Relaxed structures from a DFT study of an adlayer of PhMe on Mo(110)

They can include metastable forms and reference structures, such as a clean host or a free molecule. Learned potentials proposed many of the starting structures, and made any amorphous part.

A slab (C7H8Mo64), relaxed in rev-vdW-DF2 with the first 32 atoms held:
79
Lattice="10.9074 0 0 -3.6358 10.2836 0 0 0 25" pbc="T T F"
Mo 0 0 6
Mo 2.727 0 6
Mo 5.454 0 6
Mo 8.181 0 6
Mo -0.909 2.571 6
Mo 1.818 2.571 6
Mo 4.545 2.571 6
Mo 7.272 2.571 6
Mo -1.818 5.142 6
Mo 0.909 5.142 6
Mo 3.636 5.142 6
Mo 6.363 5.142 6
Mo -2.727 7.713 6
Mo 0 7.713 6
Mo 2.727 7.713 6
Mo 5.454 7.713 6
Mo 0.909 1.285 8.226
Mo 3.636 1.285 8.226
Mo 6.363 1.285 8.226
Mo 9.089 1.285 8.226
Mo 0 3.856 8.226
Mo 2.727 3.856 8.226
Mo 5.454 3.856 8.226
Mo 8.181 3.856 8.226
Mo -0.909 6.427 8.226
Mo 1.818 6.427 8.226
Mo 4.545 6.427 8.226
Mo 7.272 6.427 8.226
Mo -1.818 8.998 8.226
Mo 0.909 8.998 8.226
Mo 3.636 8.998 8.226
Mo 6.363 8.998 8.226
Mo 9.99 2.573 10.448
Mo 0.914 5.153 10.45
Mo 5.451 0.005 10.473
Mo 10.895 0.007 10.471
Mo 1.804 2.581 10.472
Mo 4.542 2.571 10.453
Mo 7.276 2.557 10.456
Mo -1.802 5.142 10.458
Mo 3.636 5.141 10.459
Mo 6.379 5.13 10.47
Mo -2.728 7.715 10.454
Mo -0.006 7.713 10.472
Mo 2.725 7.714 10.474
Mo 5.452 7.713 10.459
Mo -0.91 10.283 10.452
Mo 4.534 10.275 10.45
Mo 0.973 1.247 12.614
Mo 3.623 1.286 12.606
Mo 6.342 1.291 12.597
Mo 2.748 3.86 12.597
Mo 5.423 3.865 12.591
Mo -0.926 6.446 12.602
Mo 1.826 6.431 12.589
Mo 4.536 6.434 12.612
Mo 7.249 6.457 12.59
Mo -1.825 9.007 12.608
Mo 0.898 9.005 12.607
Mo 3.64 8.988 12.597
Mo 6.363 8.981 12.593
Mo 9.072 1.309 12.674
Mo -0.018 3.857 12.681
Mo 8.145 3.88 12.735
C -0.197 2.138 14.585
C -1.223 4.363 14.818
H 0.692 1.513 14.851
C 9.425 1.494 14.862
C 8.258 2.317 14.882
C -0.018 3.57 14.865
C 8.357 3.765 14.917
H 7.318 1.875 15.23
H -1.141 5.405 15.16
H 9.401 0.502 15.318
H 2.094 3.537 15.367
H 7.564 4.332 15.41
H 1.303 5.12 15.604
C 1.159 4.031 15.689
H 1.005 3.784 16.757

A slab (C7H8Mo64), relaxed in rev-vdW-DF2 with the first 32 atoms held:
79
Lattice="10.9074 0 0 -3.6358 10.2836 0 0 0 25" pbc="T T F"
Mo 0 0 6
Mo 2.727 0 6
Mo 5.454 0 6
Mo 8.181 0 6
Mo -0.909 2.571 6
Mo 1.818 2.571 6
Mo 4.545 2.571 6
Mo 7.272 2.571 6
Mo -1.818 5.142 6
Mo 0.909 5.142 6
Mo 3.636 5.142 6
Mo 6.363 5.142 6
Mo -2.727 7.713 6
Mo 0 7.713 6
Mo 2.727 7.713 6
Mo 5.454 7.713 6
Mo 0.909 1.285 8.226
Mo 3.636 1.285 8.226
Mo 6.363 1.285 8.226
Mo 9.089 1.285 8.226
Mo 0 3.856 8.226
Mo 2.727 3.856 8.226
Mo 5.454 3.856 8.226
Mo 8.181 3.856 8.226
Mo -0.909 6.427 8.226
Mo 1.818 6.427 8.226
Mo 4.545 6.427 8.226
Mo 7.272 6.427 8.226
Mo -1.818 8.998 8.226
Mo 0.909 8.998 8.226
Mo 3.636 8.998 8.226
Mo 6.363 8.998 8.226
Mo 1.829 2.579 10.45
Mo 5.449 7.7 10.45
Mo -3.629 10.279 10.447
Mo 2.723 0.015 10.454
Mo 5.456 -0.001 10.455
Mo -0.897 2.563 10.471
Mo 4.548 2.566 10.473
Mo 7.273 2.57 10.454
Mo -1.816 5.139 10.455
Mo 0.909 5.142 10.458
Mo 3.637 5.141 10.472
Mo 6.368 5.139 10.473
Mo -0.019 7.726 10.472
Mo 2.726 7.712 10.458
Mo 8.164 7.711 10.454
Mo 4.556 10.275 10.47
Mo 3.657 1.276 12.598
Mo 6.376 1.28 12.61
Mo 9.029 1.327 12.619
Mo 5.463 3.849 12.605
Mo 8.19 3.845 12.61
Mo 0 3.874 12.593
Mo 2.723 3.866 12.595
Mo -0.887 6.4 12.593
Mo 1.829 6.419 12.612
Mo 4.533 6.426 12.594
Mo 7.287 6.41 12.599
Mo 0.941 8.986 12.593
Mo 3.617 8.991 12.593
Mo 0.922 1.263 12.672
Mo -1.787 8.976 12.743
Mo 6.385 8.993 12.67
C 10.226 0.47 14.619
C 1.778 0.253 14.817
C 7.615 8.508 14.811
C 0.614 1.094 14.857
H 9.342 1.095 14.882
C -1.94 9.073 14.914
C 6.434 9.325 14.856
H 2.724 0.692 15.163
H 7.516 7.468 15.153
H 0.67 2.08 15.322
H 5.523 8.941 15.318
H -0.937 7.274 15.599
H 0.088 8.726 15.606
C -0.935 8.36 15.792
H -1.17 8.521 16.861

A slab (C7H8Mo64), relaxed in rev-vdW-DF2 with the first 32 atoms held:
79
Lattice="10.9074 0 0 -3.6358 10.2836 0 0 0 25" pbc="T T F"
Mo 0 0 6
Mo 2.727 0 6
Mo 5.454 0 6
Mo 8.181 0 6
Mo -0.909 2.571 6
Mo 1.818 2.571 6
Mo 4.545 2.571 6
Mo 7.272 2.571 6
Mo -1.818 5.142 6
Mo 0.909 5.142 6
Mo 3.636 5.142 6
Mo 6.363 5.142 6
Mo -2.727 7.713 6
Mo 0 7.713 6
Mo 2.727 7.713 6
Mo 5.454 7.713 6
Mo 0.909 1.285 8.226
Mo 3.636 1.285 8.226
Mo 6.363 1.285 8.226
Mo 9.089 1.285 8.226
Mo 0 3.856 8.226
Mo 2.727 3.856 8.226
Mo 5.454 3.856 8.226
Mo 8.181 3.856 8.226
Mo -0.909 6.427 8.226
Mo 1.818 6.427 8.226
Mo 4.545 6.427 8.226
Mo 7.272 6.427 8.226
Mo -1.818 8.998 8.226
Mo 0.909 8.998 8.226
Mo 3.636 8.998 8.226
Mo 6.363 8.998 8.226
Mo 4.54 2.559 10.45
Mo 6.371 5.14 10.448
Mo 0.001 0 10.459
Mo 5.46 -0.001 10.471
Mo 1.818 2.571 10.459
Mo 7.256 2.57 10.458
Mo 9.982 2.583 10.47
Mo 0.912 5.141 10.453
Mo 3.649 5.132 10.472
Mo -1.822 5.155 10.456
Mo -2.717 7.721 10.45
Mo 0.002 7.708 10.473
Mo 2.728 7.714 10.452
Mo 5.466 7.706 10.471
Mo -0.907 10.283 10.474
Mo 4.546 10.282 10.454
Mo 0.917 1.279 12.612
Mo 3.627 1.281 12.589
Mo 6.378 1.267 12.602
Mo 9.112 1.256 12.591
Mo 0.031 3.848 12.591
Mo 2.706 3.853 12.597
Mo -0.888 6.421 12.597
Mo 1.831 6.427 12.606
Mo 4.482 6.467 12.614
Mo -1.822 9.008 12.597
Mo 0.92 8.991 12.607
Mo 3.642 8.99 12.608
Mo 6.363 9.016 12.594
Mo 8.215 3.831 12.734
Mo 5.47 3.856 12.681
Mo 7.29 6.403 12.675
C 5.654 5.58 14.586
C 6.668 3.349 14.822
C 7.999 3.939 14.916
C 5.468 4.148 14.867
C 8.107 5.387 14.877
H 4.771 6.21 14.854
C 6.944 6.217 14.862
H 6.579 2.307 15.164
H -1.857 5.823 15.225
H 6.974 7.206 15.323
H 8.789 3.369 15.408
H 3.354 4.192 15.36
H 4.136 2.606 15.598
C 4.286 3.693 15.685
H 4.436 3.937 16.755

A slab (C7H8Mo64), relaxed in rev-vdW-DF2 with the first 32 atoms held:
79
Lattice="10.9074 0 0 -3.6358 10.2836 0 0 0 25" pbc="T T F"
Mo 0 0 6
Mo 2.727 0 6
Mo 5.454 0 6
Mo 8.181 0 6
Mo -0.909 2.571 6
Mo 1.818 2.571 6
Mo 4.545 2.571 6
Mo 7.272 2.571 6
Mo -1.818 5.142 6
Mo 0.909 5.142 6
Mo 3.636 5.142 6
Mo 6.363 5.142 6
Mo -2.727 7.713 6
Mo 0 7.713 6
Mo 2.727 7.713 6
Mo 5.454 7.713 6
Mo 0.909 1.285 8.226
Mo 3.636 1.285 8.226
Mo 6.363 1.285 8.226
Mo 9.089 1.285 8.226
Mo 0 3.856 8.226
Mo 2.727 3.856 8.226
Mo 5.454 3.856 8.226
Mo 8.181 3.856 8.226
Mo -0.909 6.427 8.226
Mo 1.818 6.427 8.226
Mo 4.545 6.427 8.226
Mo 7.272 6.427 8.226
Mo -1.818 8.998 8.226
Mo 0.909 8.998 8.226
Mo 3.636 8.998 8.226
Mo 6.363 8.998 8.226
Mo 0.001 0 10.44
Mo 3.635 5.143 10.44
Mo 5.454 0.001 10.452
Mo 8.169 0.011 10.469
Mo -0.905 2.568 10.467
Mo 1.828 2.564 10.459
Mo 4.559 2.563 10.469
Mo 7.275 2.575 10.453
Mo -1.818 5.142 10.474
Mo 0.913 5.14 10.468
Mo 6.358 5.145 10.467
Mo -0.003 7.708 10.454
Mo 2.713 7.719 10.467
Mo 5.444 7.72 10.459
Mo 8.177 7.716 10.468
Mo -0.899 10.273 10.467
Mo 0.908 1.285 12.597
Mo 3.614 1.312 12.65
Mo 9.144 1.296 12.571
Mo -0.008 3.865 12.615
Mo 2.728 3.861 12.596
Mo 5.446 3.911 12.571
Mo 8.188 3.867 12.599
Mo -0.917 6.416 12.601
Mo 1.826 6.376 12.574
Mo 4.544 6.426 12.597
Mo 7.282 6.422 12.615
Mo -1.869 8.989 12.574
Mo 3.667 8.986 12.65
Mo 6.366 9.001 12.596
Mo 6.375 1.302 12.73
Mo 0.894 8.978 12.712
C 4.029 0.126 14.774
C 4.875 1.318 14.759
C 2.409 8.982 14.775
C 3.252 10.176 14.759
C 6.31 1.21 14.942
C 0.985 9.108 14.932
H 3 0.241 15.125
H 4.428 2.249 15.123
H 2.858 8.049 15.126
H 4.279 10.062 15.121
H 0.421 8.313 15.42
H 8.111 2.21 15.61
H 6.661 3.241 15.603
C 7.026 2.221 15.803
H 6.861 1.999 16.874

A slab (C7H8Mo64), relaxed in rev-vdW-DF2 with the first 32 atoms held:
79
Lattice="10.9074 0 0 -3.6358 10.2836 0 0 0 25" pbc="T T F"
Mo 0 0 6
Mo 2.727 0 6
Mo 5.454 0 6
Mo 8.181 0 6
Mo -0.909 2.571 6
Mo 1.818 2.571 6
Mo 4.545 2.571 6
Mo 7.272 2.571 6
Mo -1.818 5.142 6
Mo 0.909 5.142 6
Mo 3.636 5.142 6
Mo 6.363 5.142 6
Mo -2.727 7.713 6
Mo 0 7.713 6
Mo 2.727 7.713 6
Mo 5.454 7.713 6
Mo 0.909 1.285 8.226
Mo 3.636 1.285 8.226
Mo 6.363 1.285 8.226
Mo 9.089 1.285 8.226
Mo 0 3.856 8.226
Mo 2.727 3.856 8.226
Mo 5.454 3.856 8.226
Mo 8.181 3.856 8.226
Mo -0.909 6.427 8.226
Mo 1.818 6.427 8.226
Mo 4.545 6.427 8.226
Mo 7.272 6.427 8.226
Mo -1.818 8.998 8.226
Mo 0.909 8.998 8.226
Mo 3.636 8.998 8.226
Mo 6.363 8.998 8.226
Mo 4.54 2.558 10.45
Mo 6.369 5.137 10.447
Mo -2.716 7.721 10.45
Mo 0 0 10.458
Mo 1.818 2.571 10.458
Mo 7.255 2.569 10.454
Mo 9.98 2.584 10.472
Mo 0.912 5.141 10.455
Mo 3.647 5.133 10.47
Mo -1.821 5.157 10.454
Mo 0.004 7.708 10.473
Mo 2.729 7.712 10.454
Mo 5.466 7.705 10.471
Mo -0.908 10.283 10.472
Mo 1.823 10.281 10.473
Mo 4.546 10.281 10.455
Mo 0.921 1.277 12.612
Mo 3.625 1.285 12.594
Mo 6.378 1.268 12.599
Mo 9.112 1.258 12.593
Mo 0.032 3.844 12.592
Mo 2.708 3.849 12.593
Mo -0.887 6.418 12.598
Mo 1.832 6.422 12.61
Mo 4.484 6.468 12.619
Mo -1.822 9.008 12.595
Mo 0.919 8.991 12.605
Mo 3.646 8.987 12.61
Mo 6.362 9.017 12.593
Mo 8.212 3.834 12.743
Mo 5.477 3.852 12.67
Mo 7.285 6.404 12.672
C 5.683 5.612 14.62
C 6.706 3.366 14.81
C 8.142 5.394 14.817
C 8.058 3.931 14.914
C 5.526 4.184 14.856
H 4.799 6.238 14.884
C 6.978 6.236 14.857
H 6.606 2.325 15.152
H -1.82 5.833 15.163
H 4.614 3.8 15.317
H 7.035 7.221 15.323
H 9.053 2.129 15.603
H -0.821 3.575 15.604
C 9.062 3.215 15.793
H 8.829 3.381 16.862

A slab (C14H16Mo64), relaxed in rev-vdW-DF2 with the first 32 atoms held:
94
Lattice="10.9074 0 0 -3.6358 10.2836 0 0 0 25" pbc="T T F"
Mo 0 0 6
Mo 2.727 0 6
Mo 5.454 0 6
Mo 8.181 0 6
Mo -0.909 2.571 6
Mo 1.818 2.571 6
Mo 4.545 2.571 6
Mo 7.272 2.571 6
Mo -1.818 5.142 6
Mo 0.909 5.142 6
Mo 3.636 5.142 6
Mo 6.363 5.142 6
Mo -2.727 7.713 6
Mo 0 7.713 6
Mo 2.727 7.713 6
Mo 5.454 7.713 6
Mo 0.909 1.285 8.226
Mo 3.636 1.285 8.226
Mo 6.363 1.285 8.226
Mo 9.089 1.285 8.226
Mo 0 3.856 8.226
Mo 2.727 3.856 8.226
Mo 5.454 3.856 8.226
Mo 8.181 3.856 8.226
Mo -0.909 6.427 8.226
Mo 1.818 6.427 8.226
Mo 4.545 6.427 8.226
Mo 7.272 6.427 8.226
Mo -1.818 8.998 8.226
Mo 0.909 8.998 8.226
Mo 3.636 8.998 8.226
Mo 6.363 8.998 8.226
Mo 4.551 2.566 10.44
Mo 0.913 5.139 10.448
Mo -2.72 7.708 10.44
Mo 4.549 10.281 10.448
Mo 5.452 0.018 10.465
Mo 1.834 2.561 10.467
Mo 7.254 2.566 10.464
Mo 9.981 2.584 10.463
Mo 3.651 5.13 10.466
Mo 6.372 5.135 10.45
Mo -1.819 5.16 10.465
Mo -0.018 7.708 10.464
Mo 2.709 7.726 10.463
Mo 5.47 7.703 10.467
Mo -3.621 10.271 10.467
Mo -0.9 10.277 10.45
Mo 0.861 1.321 12.624
Mo 6.402 1.258 12.596
Mo 9.123 1.256 12.596
Mo 0.04 3.835 12.596
Mo 2.709 3.87 12.592
Mo -0.87 6.4 12.597
Mo 1.852 6.397 12.596
Mo 4.497 6.463 12.624
Mo 3.676 8.977 12.596
Mo 6.346 9.011 12.592
Mo 3.643 1.267 12.671
Mo 5.474 3.856 12.67
Mo 7.278 6.408 12.672
Mo -1.798 8.998 12.67
Mo 8.212 3.834 12.752
Mo 0.94 8.976 12.753
C 2.046 0.488 14.607
C 5.683 5.631 14.607
C 4.5 0.264 14.821
C 6.699 3.385 14.821
C 8.136 5.405 14.821
C -0.572 8.527 14.821
H 1.163 1.116 14.871
C 3.341 1.113 14.856
C 8.051 3.944 14.924
C 5.517 4.203 14.855
H 4.799 6.259 14.872
C 6.977 6.255 14.857
C 0.78 9.087 14.924
C -1.754 9.344 14.855
H 5.446 0.685 15.181
H 6.611 2.354 15.182
H -1.825 5.825 15.182
H -0.659 7.496 15.183
H 4.613 3.843 15.349
H 3.385 2.084 15.352
H 7.022 7.226 15.353
H -2.658 8.984 15.35
H 9.043 2.149 15.627
H -0.836 3.597 15.631
H 1.773 7.292 15.628
H 2.801 8.741 15.631
C 9.046 3.235 15.815
C 1.776 8.379 15.816
H 8.804 3.405 16.883
H 1.534 8.549 16.883

A slab (C14H16Mo64), relaxed in rev-vdW-DF2 with the first 32 atoms held:
94
Lattice="10.9074 0 0 -3.6358 10.2836 0 0 0 25" pbc="T T F"
Mo 0 0 6
Mo 2.727 0 6
Mo 5.454 0 6
Mo 8.181 0 6
Mo -0.909 2.571 6
Mo 1.818 2.571 6
Mo 4.545 2.571 6
Mo 7.272 2.571 6
Mo -1.818 5.142 6
Mo 0.909 5.142 6
Mo 3.636 5.142 6
Mo 6.363 5.142 6
Mo -2.727 7.713 6
Mo 0 7.713 6
Mo 2.727 7.713 6
Mo 5.454 7.713 6
Mo 0.909 1.285 8.226
Mo 3.636 1.285 8.226
Mo 6.363 1.285 8.226
Mo 9.089 1.285 8.226
Mo 0 3.856 8.226
Mo 2.727 3.856 8.226
Mo 5.454 3.856 8.226
Mo 8.181 3.856 8.226
Mo -0.909 6.427 8.226
Mo 1.818 6.427 8.226
Mo 4.545 6.427 8.226
Mo 7.272 6.427 8.226
Mo -1.818 8.998 8.226
Mo 0.909 8.998 8.226
Mo 3.636 8.998 8.226
Mo 6.363 8.998 8.226
Mo 4.552 2.567 10.44
Mo 0.913 5.139 10.448
Mo -2.72 7.708 10.44
Mo 4.549 10.281 10.448
Mo 5.453 0.019 10.465
Mo 1.835 2.561 10.467
Mo 7.254 2.566 10.464
Mo 9.981 2.584 10.463
Mo 3.651 5.13 10.467
Mo 6.372 5.135 10.45
Mo -1.819 5.16 10.465
Mo -0.017 7.708 10.464
Mo 2.709 7.726 10.463
Mo 5.471 7.703 10.467
Mo -3.621 10.272 10.467
Mo -0.899 10.277 10.45
Mo 0.862 1.321 12.624
Mo 6.402 1.258 12.596
Mo 9.123 1.256 12.596
Mo 0.041 3.835 12.596
Mo 2.711 3.871 12.592
Mo -0.869 6.4 12.596
Mo 1.852 6.398 12.596
Mo 4.498 6.463 12.624
Mo 3.676 8.977 12.596
Mo 6.346 9.013 12.592
Mo 3.643 1.268 12.671
Mo 5.476 3.857 12.671
Mo 7.279 6.411 12.671
Mo -1.796 8.999 12.671
Mo 8.212 3.835 12.752
Mo 0.941 8.976 12.752
C 2.049 0.492 14.607
C 5.686 5.635 14.608
C 4.504 0.271 14.818
C 6.707 3.393 14.825
C 8.14 5.416 14.818
C -0.567 8.533 14.825
H 1.165 1.12 14.872
C 3.343 1.118 14.856
C 8.058 3.954 14.924
C 5.523 4.207 14.857
H 4.801 6.262 14.873
C 6.979 6.262 14.856
C 0.784 9.094 14.924
C -1.75 9.347 14.856
H 5.45 0.693 15.178
H 6.622 2.362 15.188
H -1.821 5.838 15.177
H -0.652 7.502 15.187
H 7.023 7.235 15.349
H 3.386 2.09 15.351
H 4.62 3.846 15.352
H -2.653 8.987 15.351
H 9.055 2.163 15.633
H -0.826 3.613 15.625
H 1.779 7.301 15.63
H 2.807 8.749 15.626
C 9.057 3.251 15.815
C 1.782 8.388 15.815
H 8.819 3.426 16.883
H 1.544 8.561 16.883

A slab (C14H16Mo64), relaxed in rev-vdW-DF2 with the first 32 atoms held:
94
Lattice="10.9074 0 0 -3.6358 10.2836 0 0 0 25" pbc="T T F"
Mo 0 0 6
Mo 2.727 0 6
Mo 5.454 0 6
Mo 8.181 0 6
Mo -0.909 2.571 6
Mo 1.818 2.571 6
Mo 4.545 2.571 6
Mo 7.272 2.571 6
Mo -1.818 5.142 6
Mo 0.909 5.142 6
Mo 3.636 5.142 6
Mo 6.363 5.142 6
Mo -2.727 7.713 6
Mo 0 7.713 6
Mo 2.727 7.713 6
Mo 5.454 7.713 6
Mo 0.909 1.285 8.226
Mo 3.636 1.285 8.226
Mo 6.363 1.285 8.226
Mo 9.089 1.285 8.226
Mo 0 3.856 8.226
Mo 2.727 3.856 8.226
Mo 5.454 3.856 8.226
Mo 8.181 3.856 8.226
Mo -0.909 6.427 8.226
Mo 1.818 6.427 8.226
Mo 4.545 6.427 8.226
Mo 7.272 6.427 8.226
Mo -1.818 8.998 8.226
Mo 0.909 8.998 8.226
Mo 3.636 8.998 8.226
Mo 6.363 8.998 8.226
Mo 2.725 0 10.448
Mo -0.908 2.57 10.443
Mo 6.363 5.144 10.448
Mo -2.718 7.707 10.447
Mo 2.728 7.713 10.443
Mo 8.179 0.002 10.452
Mo 10.898 0.012 10.474
Mo 1.797 2.572 10.451
Mo 4.547 2.57 10.48
Mo 7.293 2.571 10.454
Mo -1.805 5.126 10.482
Mo 0.903 5.146 10.467
Mo 3.628 5.161 10.45
Mo 0.019 7.706 10.481
Mo 5.439 7.718 10.474
Mo 1.825 10.264 10.454
Mo 0.941 1.273 12.6
Mo 3.624 1.274 12.578
Mo 5.462 3.872 12.578
Mo 8.14 3.853 12.593
Mo 4.567 6.402 12.601
Mo 7.255 6.431 12.582
Mo -1.827 9.012 12.583
Mo 0.897 9.038 12.593
Mo 6.43 8.952 12.625
Mo 9.069 1.283 12.672
Mo 0.013 3.835 12.669
Mo 2.743 3.847 12.743
Mo -0.935 6.444 12.681
Mo 1.843 6.425 12.665
Mo 3.631 9.02 12.672
Mo 6.342 1.3 12.769
H -1.708 6.941 14.45
C 5.243 9.793 14.607
C 7.859 1.755 14.809
C 1.248 3.388 14.82
C 2.677 5.427 14.819
C 0.187 5.652 14.792
C 2.786 10.007 14.812
C 9.044 0.939 14.851
C 6.508 1.186 14.928
C 2.576 3.978 14.907
C 0.063 4.199 14.883
C 1.51 6.263 14.881
C 3.95 9.161 14.852
H 6.13 9.166 14.867
H 3.629 5.862 15.149
H 1.165 2.345 15.15
H 7.948 2.794 15.16
C -0.98 6.47 15.245
H 1.837 9.577 15.164
H 3.907 8.19 15.35
H 9.945 1.303 15.35
H 3.363 3.427 15.421
H -0.827 3.789 15.367
H 1.591 7.242 15.362
H 4.504 1.512 15.671
H 5.535 2.969 15.67
C 5.529 1.88 15.845
H -1.686 5.875 15.843
H -0.662 7.36 15.806
H 5.785 1.699 16.907

A slab (C21H24Mo64), relaxed in rev-vdW-DF2 with the first 32 atoms held:
109
Lattice="10.9074 0 0 -3.6358 10.2836 0 0 0 25" pbc="T T F"
Mo 0 0 6
Mo 2.727 0 6
Mo 5.454 0 6
Mo 8.181 0 6
Mo -0.909 2.571 6
Mo 1.818 2.571 6
Mo 4.545 2.571 6
Mo 7.272 2.571 6
Mo -1.818 5.142 6
Mo 0.909 5.142 6
Mo 3.636 5.142 6
Mo 6.363 5.142 6
Mo -2.727 7.713 6
Mo 0 7.713 6
Mo 2.727 7.713 6
Mo 5.454 7.713 6
Mo 0.909 1.285 8.226
Mo 3.636 1.285 8.226
Mo 6.363 1.285 8.226
Mo 9.089 1.285 8.226
Mo 0 3.856 8.226
Mo 2.727 3.856 8.226
Mo 5.454 3.856 8.226
Mo 8.181 3.856 8.226
Mo -0.909 6.427 8.226
Mo 1.818 6.427 8.226
Mo 4.545 6.427 8.226
Mo 7.272 6.427 8.226
Mo -1.818 8.998 8.226
Mo 0.909 8.998 8.226
Mo 3.636 8.998 8.226
Mo 6.363 8.998 8.226
Mo 2.719 0.027 10.439
Mo 0.9 5.146 10.427
Mo 6.403 5.123 10.44
Mo 2.72 7.721 10.431
Mo 5.457 7.7 10.445
Mo 0.018 0.015 10.472
Mo 5.442 0.005 10.451
Mo 1.803 2.603 10.452
Mo 4.543 2.554 10.463
Mo 7.285 2.563 10.474
Mo 9.973 2.583 10.501
Mo -1.801 5.131 10.458
Mo 3.65 5.152 10.467
Mo -0.007 7.74 10.475
Mo 8.177 7.708 10.47
Mo 4.538 10.276 10.495
Mo 4.54 6.442 12.526
Mo 0.87 1.224 12.626
Mo 3.662 1.304 12.591
Mo 2.682 3.865 12.629
Mo -0.882 6.426 12.621
Mo 7.312 6.394 12.577
Mo 0.904 9.043 12.569
Mo 3.583 8.99 12.57
Mo 6.388 1.242 12.731
Mo 9.159 1.241 12.746
Mo -0.014 3.886 12.738
Mo 5.396 3.887 12.693
Mo 1.849 6.468 12.674
Mo 6.311 8.906 12.652
Mo 8.125 3.821 12.755
Mo -1.783 9.045 12.795
C 5.306 2.278 14.543
C 1.223 0.174 14.64
C 7.609 8.14 14.573
C -0.173 0.708 14.714
C 7.77 2.224 14.676
C 1.522 3.957 14.744
C 2.383 5.136 14.689
C -0.43 5.484 14.742
C 0.455 6.639 14.689
C 5.331 3.728 14.842
H 7.772 7.078 14.842
C 6.016 10.008 14.79
C 6.503 1.474 14.879
H 4.353 1.802 14.871
C 7.838 3.661 14.928
C 0.099 4.148 14.923
C 6.613 4.384 14.885
C 1.87 6.465 14.876
C 6.275 8.612 14.857
C -2.136 9.013 14.915
H 3.411 5.033 15.014
H 0.057 7.607 14.983
H 8.639 1.742 15.123
H -1.439 5.662 15.122
H 8.694 0.014 15.211
H 1.951 0.815 15.156
H 1.942 3.039 15.169
H 6.608 5.411 15.268
H 5.529 7.931 15.265
H -0.279 1.578 15.373
H 2.411 8.473 15.409
H -0.447 3.439 15.545
H 4.565 4.104 15.521
H 8.651 4.056 15.533
H 3.717 7.281 15.617
C 2.632 7.443 15.719
H 5.386 0.093 16.105
C 6.352 0.623 16.117
H 3.508 10.155 16.25
C -1.475 8.742 16.252
H -0.502 9.253 16.34
H -1.323 7.67 16.443
H 2.372 7.336 16.791
H 6.367 1.272 17.015
H -2.125 9.123 17.064

A slab (C21H24Mo64), relaxed in rev-vdW-DF2 with the first 32 atoms held:
109
Lattice="10.9074 0 0 -3.6358 10.2836 0 0 0 25" pbc="T T F"
Mo 0 0 6
Mo 2.727 0 6
Mo 5.454 0 6
Mo 8.181 0 6
Mo -0.909 2.571 6
Mo 1.818 2.571 6
Mo 4.545 2.571 6
Mo 7.272 2.571 6
Mo -1.818 5.142 6
Mo 0.909 5.142 6
Mo 3.636 5.142 6
Mo 6.363 5.142 6
Mo -2.727 7.713 6
Mo 0 7.713 6
Mo 2.727 7.713 6
Mo 5.454 7.713 6
Mo 0.909 1.285 8.226
Mo 3.636 1.285 8.226
Mo 6.363 1.285 8.226
Mo 9.089 1.285 8.226
Mo 0 3.856 8.226
Mo 2.727 3.856 8.226
Mo 5.454 3.856 8.226
Mo 8.181 3.856 8.226
Mo -0.909 6.427 8.226
Mo 1.818 6.427 8.226
Mo 4.545 6.427 8.226
Mo 7.272 6.427 8.226
Mo -1.818 8.998 8.226
Mo 0.909 8.998 8.226
Mo 3.636 8.998 8.226
Mo 6.363 8.998 8.226
Mo 1.809 2.576 10.437
Mo 4.551 2.562 10.429
Mo 0.887 5.143 10.432
Mo -1.82 5.172 10.44
Mo 5.45 7.696 10.446
Mo 1.842 10.281 10.431
Mo 4.552 10.273 10.423
Mo -0.911 2.584 10.487
Mo 7.279 2.567 10.492
Mo 3.632 5.144 10.474
Mo 6.382 5.164 10.47
Mo -2.721 7.721 10.455
Mo -0.006 7.709 10.52
Mo 2.732 7.729 10.494
Mo -0.908 10.276 10.513
Mo 7.266 10.266 10.456
Mo 3.658 1.289 12.556
Mo 6.403 1.291 12.583
Mo 2.672 3.822 12.551
Mo 5.349 3.793 12.632
Mo -0.046 3.853 12.577
Mo -0.874 6.458 12.616
Mo 3.6 8.961 12.603
Mo 6.346 9.022 12.59
Mo 9.088 1.237 12.739
Mo 0.942 1.324 12.715
Mo 1.825 6.32 12.685
Mo 4.608 6.401 12.715
Mo 7.265 6.359 12.664
Mo -1.863 9.03 12.724
Mo 8.187 3.911 12.751
Mo 0.896 9.154 12.828
C 6.48 2.999 14.588
C 0.55 6.692 14.636
C 1.133 0.018 14.747
C 5.002 4.976 14.74
C 6.149 5.893 14.726
C 2.93 7.421 14.654
C 2.459 8.831 14.65
C 7.283 9.362 14.74
C 5.926 9.905 14.739
C -0.429 1.928 14.752
H 6.588 1.921 14.834
C 5.18 3.558 14.833
C 0.113 8.087 14.839
C 9.318 1.06 14.889
C 0.917 1.444 14.919
C 7.664 3.827 14.854
C 7.503 5.285 14.853
C 1.95 6.369 14.863
H -0.572 2.982 15.038
H -0.141 5.918 14.988
H 3.903 7.268 15.134
C 1.082 9.119 15.06
H 3.161 9.567 15.065
H 4.381 2.938 15.229
H 4.066 5.328 15.166
H 5.179 9.258 15.207
H -1.558 9.953 15.161
H 6.032 6.798 15.338
H -0.852 8.211 15.335
H 7.411 8.427 15.287
H 2.21 5.486 15.448
H 8.493 1.381 15.53
H 1.756 3.337 15.512
H 2.892 1.97 15.606
H 8.409 3.43 15.55
H -2.356 7.009 15.737
C 1.849 2.268 15.763
H 5.053 0.809 15.908
C 8.363 5.945 15.918
H -1.577 5.435 16.021
C 0.904 10.148 16.146
H 3.487 0.084 16.358
H 1.618 2.143 16.84
H 7.851 5.855 16.894
H 1.344 9.761 17.084
